Relaxed structures from a DFT study of As on Si's site at the extrinsic stacking fault on (111) in SiC (F-43m)

They can include metastable forms and reference structures, such as a clean host or a free molecule. Learned potentials proposed many of the starting structures, and made any amorphous part.

A guest at one site (AsC120Si119, charge +1), relaxed in r2SCAN:
240
Lattice="9.2414 -5.3355 0 0 10.671 0 0 0 25.1666" pbc="T T T"
C 7.699 -2.666 1.877
C 3.081 -0.038 1.865
C 6.162 -0.001 1.879
C 9.239 0.001 1.877
C 1.507 2.687 1.865
C 4.654 2.687 1.865
C 7.703 2.669 1.877
C 3.081 5.337 1.879
C 6.164 5.336 1.877
C 9.24 5.335 1.879
C 1.541 8.001 1.877
C 4.62 8.001 1.877
Si 6.161 -3.557 2.51
Si 9.214 -3.568 2.516
Si 4.644 -0.907 2.516
Si 7.704 -0.891 2.511
As 3.081 1.779 2.508
Si 6.188 1.768 2.516
Si 7.699 4.445 2.512
Si 1.536 4.475 2.516
Si 4.625 4.475 2.516
Si 0 7.114 2.51
Si 3.081 7.117 2.512
Si 1.517 9.764 2.516
C 6.161 -3.557 4.395
C 9.24 -3.557 4.396
C 4.622 -0.89 4.396
C 7.702 -0.89 4.396
C 3.081 1.779 4.436
C 6.162 1.778 4.396
C 1.54 4.447 4.396
C 4.621 4.447 4.396
C 7.7 4.446 4.396
C 0 7.114 4.395
C 3.081 7.115 4.396
C 1.54 9.781 4.396
Si 6.165 -1.781 5.032
Si 9.239 -1.777 5.032
Si 1.517 0.876 5.044
Si 4.644 0.876 5.044
Si 7.706 0.887 5.032
Si 3.081 3.584 5.044
Si 6.163 3.558 5.032
Si 9.237 3.554 5.032
Si 1.54 6.23 5.032
Si 4.621 6.23 5.032
Si 7.697 6.223 5.032
Si 3.081 8.89 5.032
C 7.701 -4.446 6.912
C 3.08 -1.778 6.912
C 6.161 -1.778 6.912
C 1.541 0.89 6.915
C 4.62 0.89 6.915
C 7.701 0.889 6.912
C 0 3.557 6.912
C 3.08 3.557 6.915
C 6.161 3.557 6.912
C 1.54 6.225 6.912
C 4.621 6.225 6.912
C 0 8.893 6.912
Si 4.621 -2.668 7.545
Si 7.701 -2.668 7.545
Si 3.081 -0.003 7.547
Si 6.164 -0.002 7.547
Si 1.538 2.669 7.547
Si 4.623 2.669 7.547
Si 7.701 2.668 7.545
Si 0 5.336 7.545
Si 3.08 5.339 7.547
Si 6.161 5.336 7.545
Si 9.238 5.334 7.547
Si 1.54 8.003 7.545
C 4.621 -2.668 9.426
C 7.701 -2.668 9.426
C 0 0 9.426
C 3.081 0 9.426
C 6.161 0 9.426
C 1.54 2.668 9.426
C 4.621 2.668 9.426
C 7.701 2.668 9.426
C 0 5.336 9.426
C 3.08 5.336 9.426
C 6.161 5.336 9.426
C 1.54 8.003 9.426
Si 6.161 -3.557 10.062
Si 1.54 -0.889 10.062
Si 4.621 -0.889 10.062
Si 7.702 -0.889 10.062
Si 0 1.779 10.062
Si 3.081 1.779 10.062
Si 6.161 1.779 10.062
Si 1.54 4.447 10.062
Si 4.621 4.447 10.062
Si 7.701 4.446 10.062
Si 0 7.114 10.062
Si 3.081 7.115 10.062
C 6.161 -3.557 11.95
C 1.54 -0.889 11.951
C 4.621 -0.889 11.951
C 7.701 -0.889 11.951
C 0 1.779 11.951
C 3.081 1.779 11.951
C 6.161 1.779 11.951
C 1.54 4.446 11.951
C 4.621 4.446 11.951
C 7.701 4.446 11.951
C 0 7.114 11.95
C 3.081 7.114 11.951
Si 4.621 -2.668 12.578
Si 7.701 -2.668 12.578
Si 0 0 12.578
Si 3.081 0 12.578
Si 6.161 0 12.578
Si 1.54 2.668 12.578
Si 4.621 2.668 12.578
Si 7.701 2.668 12.578
Si 0 5.336 12.578
Si 3.081 5.336 12.578
Si 6.161 5.336 12.578
Si 1.54 8.003 12.578
C 4.621 -2.668 14.462
C 7.701 -2.668 14.462
C 0 0 14.462
C 3.081 0 14.462
C 6.161 0 14.462
C 1.54 2.668 14.462
C 4.621 2.668 14.462
C 7.701 2.668 14.462
C 0 5.336 14.462
C 3.081 5.336 14.462
C 6.161 5.336 14.462
C 1.54 8.003 14.462
Si 7.701 -4.446 15.094
Si 3.081 -1.778 15.094
Si 6.161 -1.778 15.094
Si 1.54 0.889 15.094
Si 4.621 0.889 15.094
Si 7.701 0.889 15.094
Si 0 3.557 15.094
Si 3.081 3.557 15.094
Si 6.161 3.557 15.094
Si 1.54 6.225 15.094
Si 4.621 6.225 15.093
Si 0 8.893 15.094
C 7.702 -4.446 16.987
C 3.081 -1.778 16.987
C 6.161 -1.778 16.987
C 1.541 0.889 16.987
C 4.621 0.889 16.987
C 7.702 0.889 16.987
C 0 3.557 16.987
C 3.081 3.557 16.987
C 6.161 3.557 16.987
C 1.541 6.225 16.987
C 4.621 6.225 16.987
C 0 8.893 16.987
Si 4.621 -2.668 17.609
Si 7.702 -2.668 17.609
Si 0 0 17.609
Si 3.081 0 17.609
Si 6.161 0 17.609
Si 1.541 2.668 17.609
Si 4.621 2.668 17.609
Si 7.702 2.668 17.609
Si 0 5.336 17.609
Si 3.081 5.336 17.609
Si 6.161 5.336 17.609
Si 1.541 8.003 17.609
C 4.621 -2.668 19.499
C 7.701 -2.668 19.499
C 0 0 19.499
C 3.081 0 19.499
C 6.161 0 19.499
C 1.541 2.668 19.499
C 4.621 2.668 19.499
C 7.702 2.668 19.499
C 0 5.336 19.499
C 3.081 5.336 19.499
C 6.162 5.336 19.499
C 1.541 8.003 19.499
Si 6.161 -3.557 20.121
Si 1.541 -0.889 20.12
Si 4.621 -0.889 20.12
Si 7.701 -0.889 20.121
Si 0 1.779 20.12
Si 3.081 1.779 20.119
Si 6.162 1.779 20.12
Si 1.54 4.447 20.12
Si 4.621 4.447 20.12
Si 7.702 4.446 20.121
Si 0 7.114 20.121
Si 3.081 7.114 20.121
C 6.161 -3.557 22.014
C 1.541 -0.89 22.014
C 4.621 -0.89 22.014
C 7.701 -0.889 22.014
C 0 1.779 22.014
C 3.081 1.779 22.013
C 6.162 1.779 22.014
C 1.54 4.447 22.014
C 4.622 4.447 22.014
C 7.702 4.447 22.014
C 0 7.114 22.014
C 3.081 7.113 22.014
Si 7.701 -4.446 22.635
Si 6.162 -1.779 22.635
Si 9.24 -1.778 22.632
Si 1.54 0.889 22.629
Si 4.622 0.889 22.629
Si 7.702 0.889 22.635
Si 3.081 3.558 22.629
Si 6.163 3.558 22.632
Si 1.54 6.225 22.635
Si 4.621 6.225 22.635
Si 0 8.892 22.635
Si 3.081 8.891 22.632
C 7.702 -4.446 24.53
C 6.161 -1.778 24.53
C 9.239 -1.777 24.529
C 1.54 0.889 24.529
C 4.622 0.889 24.528
C 7.701 0.889 24.53
C 3.081 3.558 24.529
C 6.164 3.559 24.529
C 1.54 6.225 24.53
C 4.621 6.225 24.53
C 0 8.893 24.53
C 3.081 8.889 24.529
Si 3.081 -0.006 25.124
Si 1.536 2.671 25.124
Si 4.626 2.671 25.124
Si 4.623 -2.669 25.151
Si 7.699 -2.669 25.151
Si 6.165 -0.002 25.151
Si 7.704 2.667 25.151
Si 0 5.338 25.151
Si 3.081 5.34 25.151
Si 6.161 5.338 25.151
Si 9.238 5.334 25.151
Si 1.538 8.002 25.151

A guest at one site (AsC120Si119, charge +1), relaxed in r2SCAN:
240
Lattice="9.2414 -5.3355 0 0 10.671 0 0 0 25.1666" pbc="T T T"
Si 7.697 -2.638 0.001
Si 3.108 -0.011 0.001
Si 1.544 2.697 0.001
Si 7.678 2.65 0.001
Si 6.134 5.325 0.001
Si 1.563 7.986 0.001
C 4.622 -2.668 1.88
C 7.701 -2.667 1.881
C 0 0 1.921
C 3.082 0 1.881
C 6.161 0 1.88
C 1.541 2.669 1.881
C 4.62 2.667 1.88
C 7.7 2.667 1.881
C 0 5.337 1.88
C 3.081 5.336 1.88
C 6.16 5.335 1.881
C 1.541 8.003 1.881
Si 6.159 -3.556 2.516
Si 1.564 -0.903 2.528
Si 4.625 -0.891 2.516
Si 7.701 -0.884 2.516
Si 0 1.806 2.528
Si 3.083 1.78 2.516
Si 6.157 1.776 2.516
Si 4.616 4.444 2.516
Si 7.678 4.433 2.528
Si 1.541 4.452 2.516
Si 0 7.112 2.516
Si 3.085 7.111 2.516
C 6.161 -3.557 4.396
C 1.54 -0.889 4.4
C 4.621 -0.889 4.397
C 7.701 -0.889 4.397
C 0 1.778 4.4
C 3.08 1.779 4.396
C 6.161 1.779 4.397
C 1.54 4.447 4.397
C 4.621 4.446 4.397
C 7.702 4.447 4.4
C 0 7.114 4.396
C 3.081 7.114 4.397
Si 7.699 -4.445 5.032
Si 3.084 -1.78 5.032
Si 6.161 -1.778 5.03
Si 1.543 0.891 5.032
Si 4.621 0.889 5.03
Si 7.701 0.889 5.03
Si 0 3.561 5.032
Si 3.08 3.557 5.03
Si 6.158 3.555 5.032
Si 1.541 6.225 5.03
Si 4.621 6.224 5.03
Si 0 8.89 5.032
C 7.701 -4.446 6.912
C 3.081 -1.778 6.912
C 6.161 -1.778 6.912
C 1.54 0.889 6.912
C 4.621 0.889 6.912
C 7.701 0.889 6.912
C 0 3.557 6.912
C 3.081 3.557 6.912
C 6.161 3.557 6.912
C 1.54 6.225 6.912
C 4.621 6.225 6.912
C 0 8.893 6.912
Si 4.621 -2.668 7.543
Si 7.701 -2.667 7.543
Si 0 0 7.543
Si 3.081 0 7.543
Si 6.161 0 7.543
Si 1.541 2.668 7.543
Si 4.62 2.668 7.543
Si 7.701 2.667 7.543
Si 0 5.336 7.543
Si 3.081 5.336 7.543
Si 6.161 5.336 7.543
Si 1.541 8.003 7.543
C 4.621 -2.668 9.425
C 7.701 -2.668 9.425
C 0 0 9.425
C 3.081 0 9.425
C 6.161 0 9.425
C 1.54 2.668 9.425
C 4.621 2.668 9.425
C 7.701 2.668 9.425
C 0 5.336 9.425
C 3.081 5.336 9.425
C 6.161 5.336 9.425
C 1.54 8.003 9.425
Si 6.161 -3.557 10.059
Si 1.54 -0.889 10.059
Si 4.621 -0.889 10.059
Si 7.701 -0.889 10.059
Si 0 1.779 10.059
Si 3.081 1.779 10.059
Si 6.161 1.779 10.059
Si 1.54 4.446 10.059
Si 4.621 4.446 10.059
Si 7.701 4.446 10.059
Si 0 7.114 10.059
Si 3.081 7.114 10.059
C 6.161 -3.557 11.95
C 1.54 -0.889 11.95
C 4.621 -0.889 11.95
C 7.701 -0.889 11.95
C 0 1.779 11.95
C 3.081 1.779 11.95
C 6.161 1.779 11.95
C 1.54 4.446 11.95
C 4.621 4.446 11.95
C 7.701 4.446 11.95
C 0 7.114 11.95
C 3.081 7.114 11.95
Si 4.621 -2.668 12.574
Si 7.701 -2.668 12.574
Si 0 0 12.574
Si 3.081 0 12.574
Si 6.161 0 12.574
Si 1.54 2.668 12.574
Si 4.621 2.668 12.574
Si 7.701 2.668 12.574
Si 0 5.336 12.574
Si 3.081 5.336 12.574
Si 6.161 5.336 12.574
Si 1.54 8.003 12.574
C 4.621 -2.667 14.461
C 7.701 -2.667 14.461
C 0 0 14.461
C 3.081 0 14.461
C 6.161 0 14.461
C 1.54 2.668 14.461
C 4.621 2.668 14.461
C 7.701 2.668 14.461
C 0 5.336 14.461
C 3.081 5.336 14.461
C 6.161 5.336 14.461
C 1.54 8.004 14.461
Si 7.701 -4.446 15.09
Si 3.081 -1.778 15.09
Si 6.161 -1.778 15.09
Si 1.54 0.89 15.09
Si 4.621 0.89 15.09
Si 7.701 0.889 15.09
Si 0 3.557 15.09
Si 3.081 3.557 15.09
Si 6.161 3.557 15.09
Si 1.54 6.225 15.09
Si 4.621 6.225 15.09
Si 0 8.893 15.09
C 7.701 -4.446 16.986
C 3.08 -1.778 16.986
C 6.161 -1.778 16.986
C 1.54 0.89 16.986
C 4.621 0.89 16.986
C 7.701 0.889 16.986
C 0 3.557 16.986
C 3.081 3.558 16.986
C 6.161 3.557 16.986
C 1.54 6.225 16.986
C 4.621 6.225 16.986
C 0 8.893 16.986
Si 4.621 -2.667 17.606
Si 7.701 -2.667 17.605
Si 0 0 17.604
Si 3.081 0 17.605
Si 6.161 0 17.606
Si 1.541 2.668 17.605
Si 4.621 2.668 17.606
Si 7.701 2.668 17.605
Si 0 5.336 17.606
Si 3.081 5.336 17.606
Si 6.161 5.336 17.605
Si 1.54 8.003 17.605
C 4.62 -2.667 19.498
C 7.701 -2.667 19.498
C 0 0 19.497
C 3.081 0.001 19.498
C 6.161 0 19.499
C 1.541 2.668 19.498
C 4.621 2.669 19.498
C 7.701 2.668 19.498
C 0 5.335 19.498
C 3.08 5.336 19.499
C 6.16 5.336 19.498
C 1.54 8.003 19.498
Si 6.159 -3.556 20.116
Si 1.541 -0.889 20.114
Si 4.621 -0.889 20.12
Si 7.701 -0.888 20.12
Si 0 1.78 20.114
Si 3.082 1.78 20.116
Si 6.161 1.778 20.12
Si 1.541 4.447 20.12
Si 4.62 4.447 20.12
Si 7.7 4.446 20.114
Si 0 7.113 20.116
Si 3.081 7.114 20.12
C 6.158 -3.555 22.014
C 1.541 -0.889 22.013
C 4.621 -0.889 22.014
C 7.701 -0.889 22.014
C 0 1.78 22.013
C 3.083 1.781 22.014
C 6.161 1.779 22.014
C 1.54 4.447 22.014
C 4.621 4.447 22.014
C 7.7 4.446 22.013
C 0 7.111 22.014
C 3.08 7.114 22.014
Si 7.696 -4.443 22.608
Si 3.084 -1.78 22.636
Si 6.161 -1.776 22.636
Si 1.545 0.892 22.608
Si 4.623 0.889 22.636
Si 7.699 0.888 22.636
Si 0 3.561 22.636
Si 3.081 3.56 22.636
Si 6.157 3.555 22.636
Si 1.542 6.224 22.636
Si 4.619 6.224 22.636
Si 0 8.887 22.608
C 7.668 -4.427 24.517
C 3.082 -1.779 24.53
C 6.159 -1.777 24.529
C 1.573 0.909 24.517
C 4.623 0.891 24.529
C 7.702 0.887 24.529
C 0 3.559 24.53
C 3.083 3.558 24.529
C 6.16 3.557 24.53
C 1.54 6.223 24.529
C 4.619 6.227 24.529
C 0 8.855 24.517
Si 4.623 -2.669 25.163
As 0 0 25.16
Si 6.161 0 25.162
Si 4.618 2.667 25.163
Si 0 5.339 25.163
Si 3.081 5.336 25.162
